Relaxed crystal structures

Pt2RhSi (C2/m), relaxed in r2SCAN:
{"group": "C2/m", "cell": {"a": 7.717, "b": 7.639, "c": 5.376, "beta": 133.79}, "sites": [["Pt", "4g", 0, 0.2341, 0], ["Pt", "4i", 0.206, 0, 0.8654], ["Rh", "4h", 0, 0.3179, 0.5], ["Si", "4i", 0.2255, 0, 0.444]]}

NiPt2Zn (I4/mmm), relaxed in r2SCAN:
{"group": "I4/mmm", "cell": {"a": 3.927, "c": 7.084}, "sites": [["Ni", "2a", 0, 0, 0], ["Pt", "4d", 0, 0.5, 0.25], ["Zn", "2b", 0, 0, 0.5]]}

Pt2CuAl (Fm-3m), relaxed in r2SCAN:
{"group": "Fm-3m", "cell": {"a": 6.038}, "sites": [["Al", "4a", 0, 0, 0], ["Cu", "4b", 0.5, 0.5, 0.5], ["Pt", "8c", 0.25, 0.25, 0.25]]}

Pt2NiAl (Fm-3m), relaxed in r2SCAN:
{"group": "Fm-3m", "cell": {"a": 6.012}, "sites": [["Al", "4a", 0, 0, 0], ["Ni", "4b", 0.5, 0.5, 0.5], ["Pt", "8c", 0.25, 0.25, 0.25]]}

Pt2CuZn (P4/mmm), relaxed in r2SCAN:
{"group": "P4/mmm", "cell": {"a": 4.267, "c": 9.022}, "sites": [["Zn", "1a", 0, 0, 0], ["Cu", "1c", 0.5, 0.5, 0], ["Cu", "2g", 0, 0, 0.3354], ["Zn", "2h", 0.5, 0.5, 0.3312], ["Pt", "4i", 0, 0.5, 0.1667], ["Pt", "2e", 0, 0.5, 0.5]]}

Pt2CuZn (R-3m), no spin, relaxed in r2SCAN:
{"group": "R-3m", "cell": {"a": 4.262, "c": 20.891}, "sites": [["Pt", "3a", 0, 0, 0], ["Pt", "3b", 0, 0, 0.5], ["Pt", "6c", 0, 0, 0.2504], ["Cu", "6c", 0, 0, 0.1263], ["Zn", "6c", 0, 0, 0.3765]]}

Pt2CuZn (R-3m), no spin, relaxed in r2SCAN:
{"group": "R-3m", "cell": {"a": 4.265, "c": 41.768}, "sites": [["Pt", "3a", 0, 0, 0], ["Pt", "3b", 0, 0, 0.5], ["Pt", "6c", 0, 0, 0.125], ["Pt", "6c", 0, 0, 0.25], ["Pt", "6c", 0, 0, 0.3746], ["Cu", "6c", 0, 0, 0.0614], ["Cu", "6c", 0, 0, 0.3125], ["Zn", "6c", 0, 0, 0.188], ["Zn", "6c", 0, 0, 0.4357]]}

Pt2CuGa (Fm-3m), relaxed in r2SCAN:
{"group": "Fm-3m", "cell": {"a": 6.064}, "sites": [["Ga", "4a", 0, 0, 0], ["Cu", "4b", 0.5, 0.5, 0.5], ["Pt", "8c", 0.25, 0.25, 0.25]]}
